Relaxed structures from a DFT study of the Al vacancy at the threading screw (c-type) dislocation in AlN (P63mc)

They can include metastable forms and reference structures, such as a clean host or a free molecule. Learned potentials proposed many of the starting structures, and made any amorphous part.

The defect in the dipole's cell (Al335N336, charge +1), relaxed in r2SCAN:
671
Lattice="17.0646 -18.8737 2.4891 20.2065 18.8737 -2.4891 0 0 9.9566" pbc="T T T"
N 26.636 11.676 -1.406
N 17.335 11.727 -1.324
N 15.737 14.462 -1.3
N 20.435 11.708 -1.196
N 23.54 11.693 -1.226
N 18.856 14.436 -1.077
Al 14.227 9.909 -1.032
N 21.978 14.41 -1.032
Al 26.667 9.873 -0.863
Al 15.802 7.234 -0.832
Al 17.335 9.916 -0.77
Al 15.753 12.617 -0.835
N 20.4 17.117 -0.763
Al 18.898 7.202 -0.654
Al 25.119 7.179 -0.746
Al 20.444 9.896 -0.652
Al 23.557 9.884 -0.686
Al 25.11 12.575 -0.665
Al 17.354 4.508 -0.567
Al 22.009 7.189 -0.626
Al 18.876 12.605 -0.613
Al 21.994 12.587 -0.563
Al 20.46 4.498 -0.48
Al 23.578 4.483 -0.535
Al 17.29 15.308 -0.479
Al 20.424 15.283 -0.366
N 34.298 1.765 -0.167
N 4.903 4.511 -0.098
Al 1.779 0.883 0.119
Al 4.883 0.885 0.105
N 7.975 4.62 0.096
Al 14.13 -0.927 0.195
Al 26.63 -0.926 0.183
Al 35.923 0.867 0.195
N 9.329 2.076 0.171
Al 29.577 -1.176 0.296
Al 7.931 0.933 0.254
N 31.067 1.69 0.286
N 32.798 4.458 0.28
Al 32.749 0.812 0.408
N 9.598 7.219 0.392
Al 15.776 -3.583 0.489
Al 6.449 3.601 0.486
N 11.159 9.913 0.526
N 11.065 -4.505 0.608
N 11.158 4.51 0.582
N 29.771 -4.483 0.653
Al 11.063 1.501 0.667
N 29.722 4.476 0.729
Al 12.669 -3.531 0.825
Al 7.98 6.358 0.802
N 12.711 7.217 0.75
Al 26.621 -6.303 0.854
Al 28.106 -3.678 0.876
Al 9.447 3.775 0.879
N 28.191 7.176 0.895
N 14.258 9.921 0.87
N 12.876 1.963 1.035
Al 31.297 3.511 1.014
N 26.633 9.868 1.037
N 7.969 -4.491 1.067
N 26.641 4.47 1.126
N 14.287 4.559 1.088
N 15.819 7.223 1.07
N 17.354 9.924 1.131
N 15.793 12.65 1.063
Al 11.13 -6.29 1.189
N 9.548 -1.742 1.233
N 28.236 1.728 1.199
Al 11.119 6.311 1.158
N 18.904 7.192 1.247
N 25.092 7.175 1.153
N 20.448 9.901 1.249
N 23.542 9.891 1.216
N 25.085 12.592 1.238
Al 9.571 -8.999 1.337
Al 29.731 -6.272 1.254
N 17.355 4.478 1.334
Al 29.777 6.272 1.313
N 22.001 7.181 1.276
Al 12.674 9.009 1.305
N 18.894 12.623 1.287
N 21.99 12.604 1.337
N 4.885 -4.477 1.36
N 31.126 -1.612 1.359
N 20.456 4.472 1.423
N 23.561 4.463 1.367
N 17.339 15.34 1.411
Al 9.559 -3.625 1.523
N 6.411 -1.776 1.54
N 25.141 1.747 1.544
Al 28.22 8.972 1.481
Al 14.222 11.705 1.464
N 20.435 15.311 1.532
Al 8.011 -6.306 1.563
Al 31.217 -3.517 1.608
N 15.783 1.75 1.569
Al 28.219 3.595 1.58
Al 12.708 3.685 1.551
Al 26.667 6.282 1.646
Al 14.239 6.35 1.566
Al 15.785 9.016 1.615
N 3.322 -1.767 1.688
N 34.278 -1.702 1.687
N 18.902 1.766 1.654
N 22.023 1.762 1.655
Al 25.105 8.973 1.724
Al 26.648 11.646 1.676
Al 17.325 11.709 1.749
Al 29.763 0.948 1.842
Al 17.337 6.301 1.805
Al 18.887 8.998 1.797
Al 21.998 8.986 1.835
Al 15.752 14.418 1.751
Al 6.457 -3.612 1.927
Al 15.78 3.608 1.904
Al 25.125 3.588 1.942
Al 20.447 6.292 1.904
Al 23.559 6.283 1.854
Al 20.438 11.69 1.878
Al 23.549 11.68 1.851
N 17.323 -0.932 1.979
N 20.461 -0.927 1.958
N 23.603 -0.934 1.976
N 1.773 0.926 2.019
N 4.885 0.931 2.011
Al 18.874 14.39 1.999
Al 21.991 14.379 2.044
Al 3.34 -3.6 2.091
N 14.109 -0.977 2.115
N 26.756 -0.955 2.066
N 29.867 -0.945 2.07
N 7.936 0.943 2.12
N 35.915 0.938 2.087
Al 18.894 3.6 2.061
Al 22.01 3.594 2.072
N 18.887 -3.612 2.245
N 22.014 -3.608 2.247
Al 7.868 -0.884 2.232
Al 10.661 -0.715 2.206
Al 14.149 0.945 2.178
Al 26.675 0.897 2.199
Al 17.333 0.909 2.322
Al 20.457 0.908 2.346
Al 23.58 0.907 2.323
N 32.736 0.97 2.325
Al 20.426 17.074 2.306
N 18.849 -14.382 2.357
N 20.438 -6.292 2.426
N 15.761 -3.622 2.385
N 25.142 -3.607 2.37
Al 1.772 -0.908 2.401
Al 4.875 -0.911 2.35
Al 35.907 -0.902 2.415
N 10.968 1.002 2.429
N 6.466 3.626 2.393
N 15.717 -14.397 2.475
N 17.301 -11.698 2.537
N 20.419 -11.678 2.493
N 18.87 -8.992 2.523
N 21.984 -8.969 2.545
N 17.32 -6.305 2.49
N 23.561 -6.287 2.51
Al 32.723 -0.895 2.464
N 23.522 -11.635 2.602
N 15.757 -9.015 2.646
Al 18.894 -1.781 2.647
Al 22.025 -1.778 2.648
N 14.181 -11.704 2.728
N 25.109 -8.97 2.718
N 14.208 -6.345 2.698
N 12.64 -3.685 2.731
N 28.243 -3.601 2.746
Al 15.756 -1.77 2.72
Al 25.166 -1.77 2.732
Al 3.338 1.783 2.695
N 9.552 3.703 2.739
N 8.025 6.335 2.702
N 26.673 -6.277 2.756
Al 6.425 1.789 2.783
Al 17.303 -15.302 2.916
Al 20.412 -15.293 2.873
N 12.639 -9.003 2.907
Al 20.448 -4.472 2.893
Al 34.376 1.772 2.873
N 31.278 3.618 2.92
N 11.076 -11.698 3.036
Al 17.338 -4.48 2.959
Al 23.563 -4.465 2.962
Al 28.361 -1.759 2.98
Al 9.489 1.856 3.049
Al 4.902 4.491 2.976
Al 14.191 -15.321 3.114
Al 18.871 -12.598 3.051
Al 21.97 -12.579 3.084
Al 20.429 -9.882 3.108
Al 18.887 -7.183 3.066
Al 21.989 -7.165 3.081
N 11.082 -6.308 3.091
N 11.16 6.287 3.059
Al 15.764 -12.608 3.17
Al 17.331 -9.903 3.157
Al 23.522 -9.854 3.212
N 9.533 -9 3.236
Al 15.79 -7.212 3.199
Al 25.092 -7.167 3.249
N 29.786 -6.247 3.152
Al 14.247 -4.541 3.177
Al 26.656 -4.463 3.225
Al 7.975 4.53 3.226
N 29.738 6.28 3.213
N 12.711 8.985 3.206
Al 14.223 -9.906 3.347
Al 12.728 -1.959 3.311
Al 32.878 4.502 3.342
Al 12.659 -12.614 3.43
N 9.419 -3.729 3.392
N 28.191 8.975 3.383
N 14.267 11.686 3.363
Al 26.637 -9.863 3.458
Al 12.679 -7.207 3.489
N 7.953 -6.336 3.464
N 12.677 3.533 3.45
N 28.131 3.647 3.466
N 14.253 6.282 3.461
N 26.627 6.291 3.549
Al 9.566 7.203 3.462
N 15.808 8.987 3.514
Al 11.121 -9.905 3.648
Al 28.192 -7.167 3.559
N 31.302 -3.406 3.554
Al 31.346 1.903 3.558
N 25.084 8.978 3.626
Al 11.123 9.899 3.604
N 17.36 11.688 3.65
N 26.63 11.663 3.578
N 15.842 14.372 3.642
Al 11.1 -4.516 3.674
Al 29.736 -4.468 3.728
N 29.668 1.112 3.692
Al 11.077 4.503 3.679
N 17.352 6.275 3.705
N 18.902 8.983 3.698
N 21.995 8.982 3.737
N 6.419 -3.579 3.837
N 10.961 -1.377 3.798
N 15.795 3.567 3.796
N 25.091 3.563 3.847
Al 29.761 4.502 3.805
N 20.448 6.274 3.805
N 23.542 6.269 3.756
Al 12.664 7.199 3.838
N 20.448 11.695 3.78
N 23.542 11.694 3.753
Al 9.565 -7.214 3.85
Al 14.225 9.891 3.949
N 18.902 14.402 3.9
N 21.997 14.405 3.946
N 3.326 -3.572 3.991
N 18.897 3.574 3.96
N 21.998 3.569 3.971
Al 28.219 7.189 3.971
N 7.893 -0.869 4.079
N 14.144 0.869 4.094
N 26.627 0.871 4.072
Al 14.207 4.494 4.142
Al 15.779 7.197 4.146
Al 26.661 9.868 4.119
Al 15.79 12.566 4.146
Al 7.961 -4.598 4.182
Al 9.282 -2.055 4.211
N 17.327 0.877 4.216
N 20.452 0.88 4.245
N 23.56 0.877 4.221
Al 28.115 1.943 4.233
Al 26.645 4.534 4.228
Al 25.103 7.194 4.235
Al 17.338 9.888 4.21
N 20.464 17.109 4.21
N 1.772 -0.877 4.299
N 4.865 -0.877 4.25
N 35.924 -0.866 4.305
Al 12.491 1.776 4.257
Al 18.889 7.191 4.323
Al 20.445 9.887 4.327
Al 23.553 9.888 4.294
Al 25.112 12.578 4.314
Al 4.892 -4.505 4.436
N 32.735 -0.853 4.35
Al 17.324 4.495 4.408
Al 23.558 4.492 4.444
Al 22.001 7.189 4.353
Al 18.892 12.58 4.367
Al 22 12.583 4.416
N 18.919 -1.809 4.547
N 22.049 -1.803 4.548
Al 20.446 4.495 4.498
Al 17.346 15.257 4.497
N 15.822 -1.826 4.617
N 25.221 -1.793 4.626
N 3.36 1.81 4.596
Al 15.726 1.803 4.589
Al 25.121 1.8 4.645
Al 20.45 15.274 4.609
Al 6.421 -1.809 4.675
Al 31.157 -1.814 4.71
Al 34.364 -1.8 4.734
N 6.502 1.811 4.684
Al 18.883 1.805 4.722
Al 22.009 1.802 4.732
N 17.298 -15.266 4.815
N 20.416 -15.261 4.774
N 20.465 -4.491 4.795
Al 3.332 -1.807 4.771
N 34.398 1.817 4.771
N 17.345 -4.509 4.86
N 23.604 -4.481 4.865
N 28.538 -1.749 4.857
N 9.681 1.863 4.905
N 4.928 4.503 4.88
N 14.178 -15.268 5.007
N 18.872 -12.58 4.952
N 21.986 -12.563 4.986
N 20.44 -9.878 5.01
N 18.893 -7.193 4.967
N 22.012 -7.174 4.983
Al 17.368 -0.884 5.05
Al 20.475 -0.885 5.032
Al 23.613 -0.881 5.042
N 15.752 -12.587 5.07
N 17.327 -9.902 5.058
N 23.553 -9.859 5.113
N 15.79 -7.237 5.099
N 25.136 -7.172 5.149
N 14.272 -4.619 5.074
N 26.748 -4.465 5.116
N 12.92 -2.076 5.143
Al 26.833 -0.884 5.078
Al 1.805 0.885 5.097
Al 4.922 0.882 5.093
N 8.05 4.523 5.117
Al 17.293 -17.093 5.221
N 14.204 -9.899 5.249
Al 14.319 -0.932 5.22
Al 8.117 0.927 5.186
Al 35.974 0.883 5.165
N 32.843 4.521 5.247
N 12.64 -12.58 5.327
Al 18.906 -3.578 5.323
Al 22.02 -3.571 5.323
Al 18.866 -14.395 5.434
N 26.673 -9.876 5.357
N 12.649 -7.215 5.392
Al 32.925 0.915 5.419
N 31.391 1.903 5.402
N 9.609 7.204 5.36
N 11.089 -9.904 5.549
N 28.242 -7.188 5.455
Al 20.446 -6.271 5.504
Al 15.802 -3.598 5.451
Al 25.141 -3.556 5.457
Al 6.473 3.585 5.48
N 11.154 9.896 5.503
Al 15.761 -14.4 5.55
Al 17.327 -11.7 5.614
Al 20.425 -11.683 5.57
Al 18.885 -8.985 5.599
Al 21.983 -8.965 5.624
Al 17.345 -6.289 5.564
Al 23.555 -6.262 5.588
N 11.089 -4.506 5.573
N 29.845 -4.505 5.612
Al 11.189 -1.498 5.647
N 11.179 4.508 5.573
Al 23.516 -11.658 5.688
Al 15.792 -9.012 5.726
N 29.739 4.495 5.706
N 12.707 7.202 5.736
Al 14.225 -11.693 5.803
Al 25.091 -8.965 5.795
N 9.536 -7.208 5.752
Al 14.27 -6.352 5.79
Al 26.661 -6.256 5.826
Al 28.269 -3.49 5.779
Al 9.577 3.535 5.8
Al 8.017 6.302 5.773
N 14.256 9.905 5.848
Al 12.803 -3.771 5.859
Al 29.805 0.964 5.87
N 28.192 7.191 5.872
Al 12.676 -9.003 5.984
N 9.373 -1.959 6.024
Al 31.361 3.64 6.048
N 14.275 4.494 6.025
N 15.813 7.202 6.043
N 26.643 9.891 6.019
N 15.804 12.612 6.049
Al 11.121 -11.691 6.118
N 7.96 -4.554 6.088
N 28.175 1.828 6.095
N 26.653 4.489 6.131
Al 11.115 6.292 6.148
N 25.096 7.186 6.136
N 17.356 9.908 6.111
Al 11.129 -6.305 6.155
Al 29.733 -6.287 6.232
N 12.694 1.746 6.191
N 18.905 7.19 6.226
N 20.45 9.9 6.229
N 23.546 9.897 6.195
N 25.096 12.604 6.214
Al 9.572 -9 6.313
N 4.89 -4.472 6.338
N 17.355 4.482 6.312
N 23.563 4.466 6.346
Al 29.777 6.289 6.287
N 22.003 7.183 6.256
Al 12.672 8.997 6.284
N 18.897 12.611 6.268
N 21.995 12.606 6.317
N 20.459 4.475 6.401
Al 14.216 11.691 6.435
N 17.323 15.303 6.395
Al 9.54 -3.678 6.543
N 31.451 -1.811 6.543
N 25.148 1.747 6.548
N 15.83 1.778 6.494
Al 12.686 3.626 6.483
Al 14.233 6.308 6.521
Al 28.225 8.985 6.461
N 20.434 15.306 6.51
Al 8.007 -6.345 6.565
Al 31.314 -3.715 6.593
N 34.503 -1.777 6.616
N 6.468 -1.747 6.572
N 18.915 1.771 6.625
N 22.027 1.766 6.635
Al 28.239 3.604 6.583
Al 26.672 6.297 6.635
Al 15.781 9.002 6.589
N 3.355 -1.765 6.673
Al 25.112 8.987 6.704
Al 17.327 11.694 6.731
Al 26.67 11.68 6.654
Al 17.338 6.301 6.783
Al 23.562 6.287 6.833
Al 18.89 8.995 6.777
Al 22.002 8.989 6.814
Al 23.557 11.687 6.829
Al 15.741 14.376 6.754
Al 6.467 -3.606 6.906
N 20.473 -0.925 6.935
N 23.599 -0.931 6.943
Al 15.786 3.613 6.882
Al 25.131 3.591 6.923
Al 20.45 6.294 6.882
Al 20.441 11.69 6.858
N 26.763 -0.967 6.982
N 17.364 -0.931 6.956
N 1.806 0.926 6.999
N 4.931 0.933 6.989
Al 18.899 3.602 7.035
Al 18.869 14.386 6.975
Al 21.995 14.382 7.022
N 17.301 -17.065 7.121
Al 3.354 -3.599 7.074
N 14.316 -0.941 7.084
Al 26.737 0.915 7.149
N 35.97 0.926 7.07
N 8.142 0.978 7.108
Al 22.013 3.597 7.051
N 18.898 -3.613 7.225
N 22.018 -3.61 7.224
Al 8.105 -0.944 7.174
Al 11.58 0.729 7.172
Al 14.375 0.887 7.192
N 18.866 -14.378 7.336
Al 4.922 -0.908 7.333
Al 33.066 -0.885 7.3
Al 17.368 0.911 7.296
Al 20.467 0.909 7.323
Al 23.585 0.908 7.299
N 32.93 0.93 7.282
Al 20.422 17.066 7.293
N 20.444 -6.296 7.405
N 15.782 -3.624 7.358
N 25.139 -3.605 7.353
N 11.289 -0.988 7.399
Al 1.81 -0.909 7.383
Al 36.005 -0.915 7.411
N 6.488 3.622 7.377
N 15.742 -14.379 7.452
N 17.312 -11.692 7.516
N 20.431 -11.681 7.472
N 18.877 -8.993 7.501
N 21.992 -8.979 7.524
N 17.328 -6.308 7.466
N 23.563 -6.29 7.488
N 23.546 -11.665 7.585
N 15.764 -9.008 7.627
Al 18.913 -1.782 7.629
Al 22.025 -1.779 7.623
N 14.196 -11.683 7.706
N 25.112 -8.979 7.693
N 14.223 -6.332 7.691
N 26.676 -6.288 7.718
N 12.696 -3.698 7.72
N 28.264 -3.583 7.663
Al 15.826 -1.786 7.741
Al 25.143 -1.761 7.678
Al 3.368 1.784 7.67
Al 6.497 1.772 7.718
N 9.607 3.687 7.706
N 8.037 6.345 7.666
Al 17.321 -15.295 7.893
Al 20.429 -15.293 7.851
N 12.642 -8.993 7.885
Al 17.349 -4.487 7.935
Al 20.453 -4.476 7.871
Al 23.561 -4.469 7.94
N 29.785 0.689 7.865
Al 34.446 1.779 7.889
N 31.288 3.535 7.932
Al 18.879 -12.596 8.03
N 11.085 -11.682 8.02
Al 18.892 -7.185 8.045
Al 12.759 -1.849 8.022
Al 28.157 -1.768 8.017
Al 4.914 4.484 7.958
Al 14.221 -15.29 8.086
Al 15.775 -12.596 8.148
Al 21.981 -12.588 8.065
Al 17.336 -9.899 8.137
Al 20.434 -9.885 8.087
Al 21.992 -7.173 8.059
N 11.087 -6.282 8.057
N 29.76 -6.285 8.131
N 11.165 6.309 8.05
Al 23.533 -9.873 8.188
N 9.538 -8.981 8.215
Al 15.799 -7.208 8.186
Al 25.093 -7.174 8.22
Al 14.274 -4.525 8.204
Al 26.663 -4.469 8.156
Al 8.002 4.543 8.155
N 29.742 6.248 8.188
N 12.714 9 8.184
Al 14.228 -9.894 8.329
Al 31.333 1.695 8.279
Al 9.518 1.963 8.293
Al 32.879 4.457 8.343
N 14.256 11.703 8.334
Al 12.679 -12.583 8.413
Al 26.634 -9.881 8.435
N 9.567 -3.526 8.444
Al 31.227 -1.836 8.418
N 12.827 3.731 8.353
N 14.293 6.339 8.422
Al 9.568 7.207 8.445
N 28.194 8.965 8.361
Al 12.681 -7.197 8.463
Al 28.175 -7.189 8.541
N 7.992 -6.278 8.461
N 31.29 -3.676 8.464
N 29.691 -0.672 8.49
N 28.215 3.501 8.487
N 26.651 6.253 8.533
N 15.815 9.014 8.489
Al 11.123 -9.892 8.629
Al 11.147 4.518 8.638
N 25.093 8.971 8.604
Al 11.123 9.9 8.583
Al 11.171 -4.497 8.669
Al 29.68 -4.517 8.711
N 17.363 6.288 8.686
N 23.552 6.264 8.734
N 18.899 8.998 8.679
N 21.996 8.985 8.715
Al 9.581 -7.194 8.841
N 6.446 -3.564 8.799
N 11.284 1.385 8.771
N 25.113 3.545 8.818
N 15.826 3.582 8.792
Al 29.792 4.466 8.794
N 20.455 6.279 8.783
Al 12.682 7.216 8.805
N 18.916 3.576 8.936
N 3.339 -3.571 8.973
N 14.35 0.873 9.04
N 22.012 3.569 8.95
Al 28.229 7.174 8.953
Al 8.038 -4.491 9.14
N 8.1 -0.866 9.091
N 26.732 0.813 9.062
Al 14.286 4.601 9.14
N 32.744 -0.979 9.162
N 4.912 -0.876 9.227
N 17.38 0.878 9.196
N 20.473 0.879 9.223
N 23.588 0.871 9.197
Al 28.359 1.74 9.219
Al 12.965 2.059 9.178
Al 26.69 4.471 9.192
Al 9.752 -1.777 9.26
N 1.776 -0.883 9.284
N 35.903 -0.895 9.311
Al 4.917 -4.493 9.413
N 18.888 -1.808 9.531
N 22.013 -1.807 9.526
Al 6.518 -1.802 9.592
N 15.744 -1.81 9.644
N 25.116 -1.819 9.586
N 3.328 1.809 9.57
N 6.425 1.827 9.615
Al 15.827 1.811 9.628
Al 25.178 1.782 9.597
Al 3.357 -1.805 9.743
Al 34.306 -1.818 9.724
Al 18.917 1.808 9.708
Al 22.031 1.802 9.708
N 17.31 -15.264 9.794
N 20.429 -15.26 9.752
N 17.317 -4.502 9.839
N 20.445 -4.494 9.773
N 23.565 -4.498 9.841
N 18.872 -12.578 9.931
N 18.88 -7.191 9.947
N 28.066 -2.055 9.894
N 12.559 -1.86 9.88
N 14.199 -15.273 9.989
N 15.753 -12.584 10.049
N 21.989 -12.569 9.966
N 17.319 -9.894 10.038
N 20.434 -9.88 9.988
N 21.998 -7.181 9.96
Al 17.328 -0.881 10.04
Al 20.451 -0.885 10.013
Al 23.56 -0.884 10.028
N 23.546 -9.867 10.087
N 15.763 -7.21 10.085
N 25.11 -7.201 10.122
N 26.658 -4.564 10.061
N 14.193 -4.522 10.096
Al 17.323 -17.092 10.201
N 14.196 -9.902 10.23
N 12.637 -12.612 10.316
N 26.67 -9.876 10.337
Al 18.886 -3.578 10.302
Al 21.997 -3.575 10.303
Al 18.875 -14.394 10.412
N 12.634 -7.208 10.362
N 28.229 -7.19 10.443
Al 25.096 -3.587 10.425
Al 15.771 -14.395 10.53
Al 20.426 -11.685 10.548
N 11.087 -9.91 10.528
Al 17.331 -6.283 10.547
Al 20.435 -6.273 10.482
Al 17.325 -11.695 10.593
Al 18.879 -8.983 10.579
Al 21.978 -8.969 10.6
Al 23.539 -6.275 10.565
Al 23.52 -11.662 10.658
Al 15.778 -8.999 10.705
N 9.538 -7.203 10.739
Al 14.219 -11.702 10.785
Al 25.08 -8.979 10.772
Al 14.228 -6.301 10.762
Al 12.672 -8.997 10.963
Al 11.119 -11.703 11.095
N 17.262 -17.076 12.103
